Relaxed structures from a DFT study of interstitial C near the interface of SiO2 on 4H-SiC(1-100)

They can include metastable forms and reference structures, such as a clean host or a free molecule. Learned potentials proposed many of the starting structures, and made any amorphous part.

A periodic cell (C81H4O69Si112), relaxed in r2SCAN:
266
Lattice="12.3112 0 0 0 10.0772 0 -0.1149 0.7693 25.09" pbc="T T T"
Si 7.623 5.155 0.184
Si 4.535 5.263 0.177
C 7.761 7.059 0.203
C 1.497 7.168 0.236
C 4.609 7.177 0.155
H 3.051 10.012 0.177
Si 10.753 5.132 0.336
Si 1.487 5.277 0.312
C 10.744 7.023 0.36
Si 12.292 2.636 1.132
Si 3.034 2.765 1.129
C 9.157 4.529 1.117
C 6.079 4.563 1.059
Si 3.062 7.747 1.133
Si 6.164 7.76 1.057
Si 6.095 2.679 1.15
Si 9.185 2.686 1.213
C 12.303 4.522 1.163
C 3.041 4.66 1.188
Si 9.217 7.748 1.188
Si 12.282 7.746 1.172
C 3.048 9.614 1.202
C 6.167 9.642 1.164
C 9.192 9.642 1.168
C 12.231 9.623 1.175
Si 1.493 0.174 2.028
Si 4.596 0.188 2.035
C 1.518 2.067 2.004
C 4.557 2.086 2.033
Si 7.668 0.178 2.087
Si 10.723 0.173 2.082
C 7.639 2.075 2.065
C 10.744 2.069 2.054
Si 6.115 5.202 2.883
Si 9.188 5.204 2.903
Si 12.284 5.188 2.937
C 3.059 7.119 2.922
C 6.152 7.103 2.859
C 9.212 7.099 2.937
C 12.285 7.085 2.929
Si 3.051 5.229 2.954
Si 1.482 2.687 3.779
Si 4.569 2.688 3.841
Si 7.67 2.697 3.822
Si 10.742 2.692 3.815
C 1.509 4.572 3.832
C 4.59 4.575 3.819
C 7.658 4.585 3.797
C 10.732 4.58 3.806
Si 1.508 7.722 3.815
Si 4.607 7.731 3.796
Si 7.673 7.734 3.803
Si 10.75 7.722 3.825
C 1.487 9.61 3.804
C 4.599 9.627 3.819
C 7.672 9.62 3.841
C 10.735 9.608 3.839
Si 3.03 0.147 4.697
Si 6.13 0.182 4.726
Si 9.21 0.172 4.728
Si 12.274 0.168 4.712
C 2.987 2.053 4.665
C 6.145 2.08 4.73
C 9.216 2.072 4.713
C 12.266 2.068 4.702
Si 1.495 5.189 5.612
Si 4.604 5.18 5.599
Si 7.7 5.243 5.571
Si 10.747 5.224 5.587
C 1.489 7.062 5.59
C 4.603 7.083 5.585
C 7.696 7.114 5.576
C 10.75 7.107 5.599
Si 2.806 2.659 6.434
C 2.954 9.494 6.436
Si 9.283 2.703 6.489
Si 12.222 2.7 6.481
Si 6.405 2.76 6.46
C 3.051 4.542 6.524
C 6.179 4.631 6.47
C 9.228 4.595 6.482
C 12.261 4.585 6.5
Si 3.022 7.661 6.466
Si 6.163 7.709 6.469
Si 9.222 7.743 6.485
Si 12.278 7.726 6.494
C 6.181 9.582 6.471
C 9.227 9.622 6.498
C 12.266 9.61 6.486
C 4.185 1.673 6.972
Si 4.545 10.041 7.216
C 1.364 2.058 7.381
C 7.825 2.064 7.383
C 10.759 2.079 7.413
Si 1.484 10.233 7.367
Si 7.7 10.254 7.375
Si 10.754 10.261 7.394
C 5.069 2.473 7.588
Si 3.057 5.228 8.312
Si 9.223 5.237 8.267
Si 12.267 5.231 8.285
Si 6.149 5.256 8.259
C -0.032 7.125 8.289
C 3.061 7.111 8.275
C 6.163 7.133 8.255
C 9.22 7.132 8.269
Si 1.478 2.711 9.131
Si 7.708 2.718 9.144
C 7.675 4.606 9.115
C 4.603 9.622 9.075
Si 10.766 2.721 9.199
C 1.49 4.598 9.166
C 10.738 4.614 9.219
Si 4.629 7.738 9.151
Si 1.52 7.756 9.157
Si 7.688 7.77 9.16
Si 10.739 7.76 9.188
C 1.508 9.647 9.157
C 10.764 9.649 9.182
C 7.693 9.656 9.154
Si 4.643 2.911 9.256
C 4.627 4.74 9.265
C 3.08 2.102 9.895
C 6.148 2.105 10.008
Si 3.085 10.264 9.971
Si 6.126 10.292 9.975
C -0.005 2.111 10.132
C 9.223 2.095 10.056
Si -0.015 10.286 10.092
Si 9.229 10.291 10.06
Si 1.49 5.26 10.934
Si 7.661 5.258 10.866
C 1.525 7.151 10.94
C 7.689 7.159 10.947
Si 10.73 5.277 11.028
C 4.672 7.178 10.965
C 10.72 7.169 11
Si 4.661 5.306 11.054
Si 3.041 2.736 11.619
Si 6.092 2.709 11.762
Si 9.23 2.709 11.824
C 3.04 4.626 11.772
C 9.137 4.585 11.794
Si 3.111 7.745 11.789
Si -0.024 7.785 11.819
Si 6.185 7.848 11.844
C 3.081 9.616 11.776
C 6.147 9.716 11.757
Si -0.009 2.776 11.943
C 6.224 4.587 11.897
C -0.037 4.672 11.943
Si 9.185 7.838 11.887
C -0.012 9.647 11.891
C 9.23 9.715 11.851
C 4.522 2.124 12.602
Si 4.597 10.309 12.648
C 1.619 2.078 12.655
C 7.626 2.146 12.67
C 10.75 2.108 12.745
Si 1.579 10.251 12.684
Si 7.657 10.356 12.684
Si 10.771 10.311 12.804
O 8.727 4.968 13.171
O 3.269 6.965 13.244
O 12.239 7.127 13.323
Si 2.984 5.372 13.478
O 6.389 7.525 13.471
O 8.981 7.582 13.52
Si 7.183 4.48 13.554
Si 0.08 5.53 13.631
H 10.687 2.492 13.773
O 7.334 2.866 13.924
O 2.126 2.551 13.956
Si 3.769 2.807 14.137
H 4.629 9.843 14.05
O 1.559 5.277 14.223
O 1.74 9.735 14.214
O 7.613 9.741 14.198
O 4.006 4.436 14.344
Si 7.663 8.112 14.348
O 10.824 9.838 14.374
O 11.377 5.106 14.813
O 6.675 5.157 14.894
O 4.205 2.098 15.496
O 2.802 7.762 15.743
Si 1.769 9.019 15.661
O 7.657 7.825 15.941
Si 11.193 9.419 15.899
O 0.246 8.534 15.957
Si 11.328 4.695 16.377
Si 6.112 5.184 16.407
O 11.017 3.107 16.462
O 5.078 6.432 16.467
O 9.965 8.678 16.612
O 2.283 10.12 16.748
O 11.521 0.624 16.808
Si 3.989 7.548 16.839
Si 4.196 2.858 16.927
O 5.486 3.803 16.968
O 2.952 3.88 17.088
O 0.442 4.945 17.147
O 10.112 5.464 17.093
O 4.625 9.048 17.108
O 7.407 5.292 17.32
Si 8.514 8.361 17.251
Si 11.699 2.045 17.477
O 0.938 2.436 17.714
Si 3.583 10.169 17.73
Si 1.532 3.941 17.838
O 4.167 1.593 17.945
Si 8.801 5.548 18.039
O 7.776 9.649 17.962
O 3.246 7.119 18.22
O 8.688 7.16 18.364
O 11.035 2.151 18.939
O 8.91 4.375 19.173
O 3.172 9.608 19.198
O 1.817 4.339 19.376
Si 8.021 10.21 19.5
Si 3.327 8.028 19.562
O 9.596 9.797 19.614
O 7.894 1.792 19.784
O 4.812 7.79 20.146
Si 8.566 3.249 20.327
O 11.691 8.153 20.348
Si 11.284 2.159 20.541
O 2.082 7.608 20.476
O 7.016 9.318 20.471
Si 10.672 9.372 20.741
Si 1.213 4.334 20.875
O 0.209 3.075 21.019
O 11.539 10.714 21.048
O 9.909 2.787 21.114
O 0.391 5.728 21.062
Si 0.607 7.337 21.072
Si 6.11 8.07 21.064
O 6.93 6.673 21.228
O 7.775 4.173 21.44
O 2.448 4.134 21.941
O 9.665 8.973 21.934
Si 7.791 5.644 22.158
O 9.233 6.42 22.345
O 5.496 8.335 22.531
O 0.613 7.881 22.58
Si 9.369 7.888 23.061
O 2.937 8.944 23.11
Si 2.754 4.49 23.491
Si 1.407 8.776 23.644
Si 4.473 8.914 23.615
O 7.298 5.466 23.707
O 0.768 10.29 23.675
O 4.954 10.483 23.745
O 4.102 5.405 23.755
O 7.633 0.89 23.855
O 10.485 0.856 23.875
O 1.467 5.403 23.904
O 7.994 8.236 23.901
H 10.697 5.481 24.017
O 10.649 8.12 24.034
Si 11.976 1.022 24.547
Si 6.161 1.106 24.56
Si 9.062 1.193 24.59
O 2.874 3.244 24.569
O -0.103 2.643 24.741
O 5.947 2.715 24.759
O 9.071 2.816 24.801

A periodic cell (C81H4O69Si112, charge +1, net moment 1 μB), relaxed in r2SCAN:
266
Lattice="12.3112 0 0 0 10.0772 0 -0.1149 0.7693 25.09" pbc="T T T"
C 4.587 7.184 0.147
Si 7.604 5.16 0.175
Si 4.512 5.271 0.165
C 7.744 7.064 0.194
C 1.47 7.172 0.228
H 3.018 10.019 0.166
Si 10.723 5.134 0.339
Si 1.459 5.281 0.298
C 10.723 7.026 0.369
C 6.057 4.569 1.046
Si 6.144 7.766 1.042
Si 12.271 2.641 1.144
Si 6.076 2.685 1.129
Si 3.008 2.773 1.11
C 9.127 4.533 1.125
Si 3.036 7.753 1.117
Si 9.161 2.689 1.218
C 12.275 4.526 1.158
C 3.015 4.667 1.173
Si 9.192 7.751 1.19
Si 12.262 7.751 1.175
C 3.024 9.62 1.191
C 6.147 9.648 1.153
C 9.17 9.646 1.173
C 12.212 9.629 1.185
Si 1.477 0.185 2.027
Si 4.574 0.194 2.011
C 1.506 2.077 2.016
C 4.532 2.092 1.997
Si 7.643 0.181 2.081
Si 10.701 0.178 2.085
C 7.611 2.078 2.065
C 10.72 2.073 2.065
C 6.127 7.108 2.847
Si 3.02 5.24 2.931
Si 6.086 5.208 2.865
Si 9.149 5.204 2.909
Si 12.249 5.191 2.926
C 3.032 7.128 2.912
C 9.181 7.1 2.945
C 12.261 7.093 2.938
Si 1.486 2.695 3.794
Si 4.548 2.698 3.786
Si 7.626 2.697 3.822
Si 10.713 2.695 3.823
C 1.476 4.584 3.811
C 4.562 4.589 3.797
C 7.612 4.585 3.807
C 10.694 4.583 3.809
Si 1.49 7.738 3.811
Si 4.582 7.742 3.772
Si 7.639 7.726 3.805
Si 10.722 7.724 3.826
C 1.477 9.625 3.812
C 4.575 9.629 3.799
C 7.645 9.614 3.843
C 10.71 9.613 3.847
Si 3.025 0.17 4.683
Si 6.102 0.174 4.702
Si 9.179 0.175 4.726
Si 12.256 0.175 4.707
C 3.017 2.065 4.682
C 6.089 2.07 4.69
C 9.172 2.073 4.718
C 12.255 2.072 4.697
Si 1.456 5.215 5.568
Si 4.552 5.215 5.568
Si 7.616 5.215 5.591
Si 10.692 5.218 5.583
C 1.486 7.109 5.602
C 4.576 7.111 5.57
C 7.639 7.106 5.593
C 10.715 7.109 5.606
Si 3.009 2.685 6.444
C 2.993 4.579 6.43
Si 6.093 2.688 6.455
Si 9.176 2.7 6.489
Si 12.244 2.698 6.463
C 6.071 4.578 6.494
C 9.158 4.59 6.494
C 12.226 4.587 6.472
Si 3.037 7.729 6.472
Si 6.109 7.727 6.474
Si 9.179 7.739 6.484
Si 12.254 7.736 6.488
C 3.022 9.611 6.473
C 6.114 9.612 6.483
C 9.185 9.628 6.504
C 12.255 9.622 6.489
C 4.558 2.03 7.298
C 1.466 2.067 7.342
Si 4.567 10.227 7.34
C 7.631 2.083 7.37
C 10.722 2.083 7.39
Si 1.482 10.249 7.359
Si 7.647 10.262 7.373
Si 10.727 10.262 7.385
Si 2.938 5.205 8.181
Si 12.203 5.22 8.243
Si 6.049 5.203 8.272
Si 9.157 5.234 8.268
C 3.051 7.1 8.279
C 6.124 7.098 8.268
C 9.186 7.126 8.273
C 12.251 7.111 8.28
Si 4.539 2.625 9.038
Si 1.449 2.681 9.104
Si 7.636 2.718 9.139
C 4.401 4.491 9.057
C 1.418 4.578 9.107
Si 1.496 7.735 9.138
C 1.48 9.613 9.146
C 4.591 9.612 9.138
Si 10.725 2.711 9.172
C 7.602 4.61 9.173
C 10.685 4.605 9.194
Si 4.625 7.724 9.157
Si 7.663 7.759 9.16
Si 10.716 7.752 9.176
C 7.659 9.646 9.157
C 10.739 9.638 9.172
C 3.008 2 9.893
C 6.079 2.13 9.999
C 9.175 2.083 10.024
Si 3.033 10.203 9.997
Si 6.124 10.308 10.012
Si 9.208 10.278 10.05
C -0.04 2.092 10.099
Si -0.039 10.265 10.076
C 4.16 4.599 10.511
Si 1.414 5.242 10.857
Si 7.728 5.282 10.92
C 1.54 7.128 10.928
Si 10.736 5.263 10.986
C 7.707 7.181 10.967
C 10.727 7.156 10.989
C 4.76 7.272 11.037
C 3.003 4.531 11.547
Si 3.022 2.631 11.585
Si 5.094 5.567 11.563
Si 6.076 2.745 11.783
Si 9.236 2.689 11.787
C 9.204 4.568 11.812
Si 3.114 7.742 11.79
Si -0.018 7.77 11.808
C 3.076 9.593 11.805
C 9.241 9.71 11.849
C 6.18 9.784 11.797
Si -0.019 2.751 11.911
C 12.253 4.647 11.899
Si 9.215 7.84 11.898
Si 6.266 7.966 11.886
C -0.013 9.627 11.877
C 6.444 4.599 12.167
C 4.509 2.122 12.596
C 1.6 2.043 12.651
C 10.748 2.091 12.719
C 7.648 2.153 12.675
Si 1.559 10.224 12.699
Si 4.601 10.314 12.668
Si 7.701 10.377 12.71
Si 10.782 10.299 12.8
O 8.974 4.89 13.238
O 3.309 6.907 13.218
O -0.056 7.101 13.306
Si 3.004 5.318 13.372
O 6.415 7.574 13.499
O 8.995 7.566 13.526
Si 0.065 5.497 13.584
H 10.679 2.49 13.741
Si 7.461 4.423 13.726
O 2.111 2.529 13.944
O 7.493 2.8 13.989
Si 3.749 2.774 14.127
O 1.576 5.185 14.062
H 4.629 9.852 14.07
O 4.02 4.409 14.248
O 1.73 9.709 14.219
O 7.673 9.758 14.221
Si 7.708 8.129 14.387
O 10.849 9.824 14.363
O 11.424 5.084 14.807
O 6.898 5.133 15.024
O 4.202 2.102 15.489
O 2.814 7.741 15.721
Si 1.775 8.995 15.67
Si 11.219 9.418 15.898
O 7.692 7.825 15.969
O 0.254 8.505 15.958
Si 11.323 4.686 16.375
O 5.095 6.419 16.398
O 11.024 3.097 16.461
Si 6.157 5.194 16.471
O 9.981 8.705 16.611
O 2.297 10.104 16.74
O 11.577 0.628 16.779
Si 4.013 7.536 16.815
Si 4.202 2.862 16.925
O 5.503 3.794 16.939
O 10.058 5.439 17.029
O 2.962 3.894 17.067
O 0.433 4.952 17.148
O 4.641 9.04 17.073
Si 8.551 8.373 17.282
Si 11.722 2.041 17.474
O 7.34 5.352 17.515
O 0.959 2.448 17.701
Si 3.603 10.157 17.716
Si 1.541 3.955 17.83
O 4.175 1.588 17.929
O 7.787 9.649 17.976
Si 8.821 5.559 18.079
O 3.287 7.102 18.2
O 8.774 7.177 18.387
O 11.056 2.126 18.933
O 8.987 4.373 19.188
O 3.198 9.591 19.179
O 1.835 4.354 19.362
Si 3.346 8.011 19.549
Si 8.03 10.219 19.516
O 9.605 9.807 19.62
O 7.908 1.802 19.786
O 4.828 7.781 20.138
Si 8.596 3.249 20.335
O 11.697 8.15 20.322
O 2.089 7.598 20.448
Si 11.306 2.145 20.537
O 7.022 9.326 20.482
Si 10.686 9.369 20.738
Si 1.219 4.34 20.859
O 0.228 3.072 20.996
O 0.39 5.729 21.044
Si 0.612 7.337 21.05
O 11.564 10.704 21.048
O 9.932 2.768 21.12
Si 6.117 8.072 21.068
O 6.941 6.679 21.229
O 7.798 4.179 21.434
O 2.449 4.145 21.928
O 9.683 8.971 21.934
Si 7.8 5.647 22.156
O 9.24 6.423 22.349
O 5.486 8.334 22.529
O 0.606 7.89 22.556
Si 9.373 7.891 23.062
O 2.918 8.951 23.104
Si 2.735 4.499 23.479
Si 1.387 8.782 23.633
Si 4.456 8.919 23.604
O 4.083 5.412 23.746
O 7.296 5.465 23.702
O 0.75 10.296 23.679
O 4.938 10.488 23.734
O 7.622 0.89 23.849
O 10.469 0.86 23.881
O 1.443 5.407 23.891
O 7.994 8.241 23.897
H 10.655 5.483 24.02
O 10.647 8.124 24.044
Si 6.147 1.111 24.544
Si 11.959 1.026 24.552
Si 9.045 1.197 24.59
O 2.845 3.25 24.555
O 5.938 2.72 24.74
O 12.192 2.646 24.756
O 9.054 2.819 24.807

A periodic cell (C81H4O69Si112, charge +1, net moment 1 μB), relaxed in r2SCAN:
266
Lattice="12.3112 0 0 0 10.0772 0 -0.1149 0.7693 25.09" pbc="T T T"
C 4.621 7.179 0.148
Si 7.638 5.158 0.174
Si 4.546 5.266 0.161
C 7.776 7.061 0.198
C 1.509 7.171 0.23
H 3.052 10.014 0.165
Si 10.775 5.132 0.325
Si 1.5 5.282 0.301
C 10.76 7.024 0.358
C 6.091 4.564 1.047
Si 6.178 7.76 1.042
Si 0.002 2.64 1.143
Si 6.114 2.679 1.122
Si 3.044 2.771 1.108
C 9.177 4.529 1.102
Si 3.073 7.75 1.118
C 6.184 9.643 1.149
Si 9.206 2.685 1.202
C 0.01 4.525 1.165
C 3.053 4.664 1.178
Si 9.232 7.748 1.183
Si 12.299 7.749 1.167
C 3.06 9.618 1.19
C 9.212 9.641 1.163
C 12.251 9.627 1.18
Si 1.513 0.182 2.026
Si 4.61 0.191 2.007
C 1.544 2.075 2.02
C 4.568 2.089 1.995
C 7.656 2.071 2.046
Si 7.685 0.176 2.068
Si 10.741 0.175 2.079
C 10.761 2.07 2.059
C 6.163 7.103 2.848
Si -0.01 5.19 2.933
Si 3.063 5.237 2.938
Si 6.126 5.203 2.861
Si 9.208 5.2 2.881
C -0.01 7.09 2.932
C 3.069 7.124 2.913
C 9.226 7.095 2.936
Si 1.526 2.693 3.799
Si 4.587 2.694 3.783
Si 7.677 2.688 3.799
Si 10.759 2.692 3.818
C 1.53 4.582 3.838
C 4.6 4.585 3.809
C 7.675 4.576 3.764
C 10.747 4.579 3.802
Si 1.526 7.734 3.809
Si 4.617 7.737 3.772
Si 7.682 7.722 3.793
Si 10.764 7.722 3.821
C 1.512 9.623 3.811
C 4.609 9.625 3.796
C 7.689 9.608 3.831
C 10.752 9.61 3.842
Si -0.018 0.174 4.71
Si 3.058 0.171 4.68
Si 6.144 0.162 4.685
Si 9.22 0.17 4.719
C -0.015 2.072 4.704
C 3.054 2.07 4.688
C 6.138 2.055 4.661
C 9.218 2.068 4.707
Si 7.709 5.209 5.525
Si 1.511 5.21 5.605
Si 4.606 5.217 5.583
Si 10.755 5.215 5.575
C 1.516 7.101 5.601
C 4.606 7.108 5.575
C 7.686 7.096 5.578
C 10.759 7.106 5.601
Si 6.154 2.663 6.417
C 6.176 4.562 6.392
Si -0.027 2.698 6.475
Si 3.048 2.675 6.459
Si 9.227 2.695 6.478
C 3.068 4.58 6.536
C 9.228 4.585 6.472
C 12.277 4.588 6.498
Si -0.025 7.735 6.495
Si 3.055 7.732 6.46
Si 6.151 7.715 6.46
Si 9.222 7.735 6.479
C -0.022 9.622 6.493
C 3.04 9.603 6.462
C 6.158 9.59 6.465
C 9.226 9.622 6.497
C 4.606 1.96 7.227
C 7.678 2.066 7.348
Si 4.6 10.176 7.307
C 1.504 2.072 7.358
C 10.761 2.083 7.397
Si 7.686 10.244 7.364
Si 1.51 10.253 7.37
Si 10.76 10.26 7.392
Si 6.363 5.211 8.114
Si 9.263 5.229 8.255
Si 12.222 5.227 8.281
Si 2.837 5.294 8.273
C 6.153 7.074 8.255
C 9.22 7.119 8.265
C 12.268 7.121 8.291
C 3.032 7.152 8.27
C 5.007 4.219 8.843
Si 4.634 2.436 8.972
Si 1.479 2.695 9.125
Si 7.698 2.691 9.118
C 7.754 4.584 9.112
C 4.605 9.6 9.12
C 7.693 9.623 9.143
Si 10.761 2.712 9.187
C 1.399 4.585 9.182
C 10.732 4.604 9.222
Si 4.62 7.702 9.175
Si 7.689 7.744 9.159
Si 1.489 7.769 9.171
Si 10.731 7.758 9.188
C 1.498 9.645 9.163
C 10.762 9.642 9.179
C 4.178 4.981 9.521
C 3.071 2.064 9.902
C 6.141 2.042 9.964
C 9.211 2.076 10.03
Si 3.056 10.223 10.019
Si 6.152 10.235 10.008
C -0.011 2.104 10.121
Si -0.027 10.282 10.099
Si 9.227 10.273 10.056
Si 7.648 5.264 10.852
Si 1.45 5.261 10.959
Si 10.71 5.274 11.027
C 1.512 7.152 10.95
C 4.659 7.231 11.035
C 7.674 7.157 10.952
C 10.706 7.165 10.999
Si 4.606 5.401 11.268
Si 3.044 2.728 11.618
Si 6.053 2.699 11.713
Si 9.21 2.702 11.799
C 2.983 4.618 11.839
C 9.111 4.579 11.781
Si -0.045 7.785 11.829
Si 3.073 7.758 11.836
C 3.06 9.616 11.816
C 6.148 9.717 11.786
C 9.221 9.71 11.848
Si -0.025 2.775 11.94
C 6.194 4.585 11.868
Si 9.176 7.834 11.894
Si 6.192 7.865 11.88
C -0.025 9.646 11.897
C 12.242 4.671 11.959
C 1.607 2.081 12.65
C 4.512 2.126 12.603
C 7.598 2.147 12.629
C 10.728 2.105 12.73
Si 1.553 10.258 12.712
Si 4.591 10.312 12.671
Si 7.659 10.36 12.69
Si 10.756 10.308 12.812
O 8.702 4.963 13.155
O 3.217 6.948 13.276
O 12.214 7.125 13.328
Si 7.168 4.467 13.548
O 6.392 7.531 13.494
O 8.977 7.58 13.524
Si 2.911 5.363 13.55
Si 0.023 5.529 13.656
H 10.658 2.501 13.754
O 2.114 2.559 13.947
O 7.309 2.854 13.888
Si 3.756 2.807 14.147
H 4.629 9.851 14.073
O 1.72 9.746 14.236
O 7.627 9.752 14.204
O 1.49 5.271 14.284
O 3.972 4.439 14.372
Si 7.671 8.122 14.368
O 10.811 9.833 14.376
O 11.308 5.114 14.822
O 6.63 5.142 14.87
O 4.2 2.095 15.497
Si 1.755 9.021 15.685
O 2.792 7.766 15.75
Si 11.179 9.417 15.91
O 7.649 7.831 15.952
O 0.231 8.531 15.965
Si 11.305 4.699 16.393
Si 6.101 5.184 16.402
O 10.992 3.112 16.467
O 5.074 6.437 16.457
O 9.952 8.672 16.618
O 11.504 0.631 16.801
Si 3.986 7.552 16.845
O 2.272 10.12 16.769
Si 4.188 2.857 16.933
O 5.476 3.805 16.969
O 2.941 3.876 17.078
O 0.436 4.946 17.128
O 10.116 5.48 17.131
O 4.62 9.053 17.105
O 7.421 5.286 17.274
Si 8.502 8.364 17.269
Si 11.682 2.049 17.478
O 0.923 2.439 17.702
Si 3.581 10.169 17.744
Si 1.52 3.943 17.829
O 4.161 1.594 17.95
Si 8.785 5.549 18.049
O 7.768 9.656 17.966
O 3.249 7.119 18.223
O 8.656 7.159 18.377
O 11.025 2.152 18.94
O 8.878 4.372 19.177
O 3.182 9.604 19.21
O 1.803 4.344 19.364
Si 8.019 10.211 19.507
Si 3.333 8.022 19.57
O 9.595 9.795 19.611
O 7.889 1.789 19.793
O 4.819 7.78 20.149
Si 8.558 3.245 20.335
O 11.695 8.155 20.342
Si 11.281 2.161 20.542
O 2.086 7.602 20.48
O 7.019 9.316 20.475
Si 10.675 9.374 20.736
Si 1.207 4.338 20.866
O 0.208 3.076 21.017
O 11.539 10.716 21.046
O 9.907 2.79 21.116
O 0.386 5.731 21.062
Si 0.608 7.338 21.068
Si 6.12 8.062 21.061
O 6.945 6.668 21.22
O 7.774 4.165 21.453
O 2.449 4.14 21.927
O 9.672 8.972 21.933
Si 7.799 5.641 22.155
O 9.242 6.415 22.353
O 5.511 8.32 22.533
O 0.614 7.889 22.576
Si 9.38 7.886 23.057
O 2.949 8.942 23.102
Si 2.758 4.495 23.473
Si 1.419 8.78 23.633
Si 4.486 8.913 23.603
O 4.109 5.405 23.744
O 7.3 5.469 23.705
O 0.793 10.298 23.678
O 4.971 10.481 23.731
O 7.658 0.888 23.845
O 10.512 0.857 23.874
O 1.474 5.409 23.896
O 8.006 8.239 23.9
H 10.733 5.483 24.007
O 10.659 8.123 24.034
Si 12 1.028 24.547
Si 6.182 1.105 24.538
Si 9.085 1.192 24.579
O 2.872 3.249 24.554
O 5.97 2.714 24.735
O -0.078 2.647 24.755
O 9.1 2.815 24.793
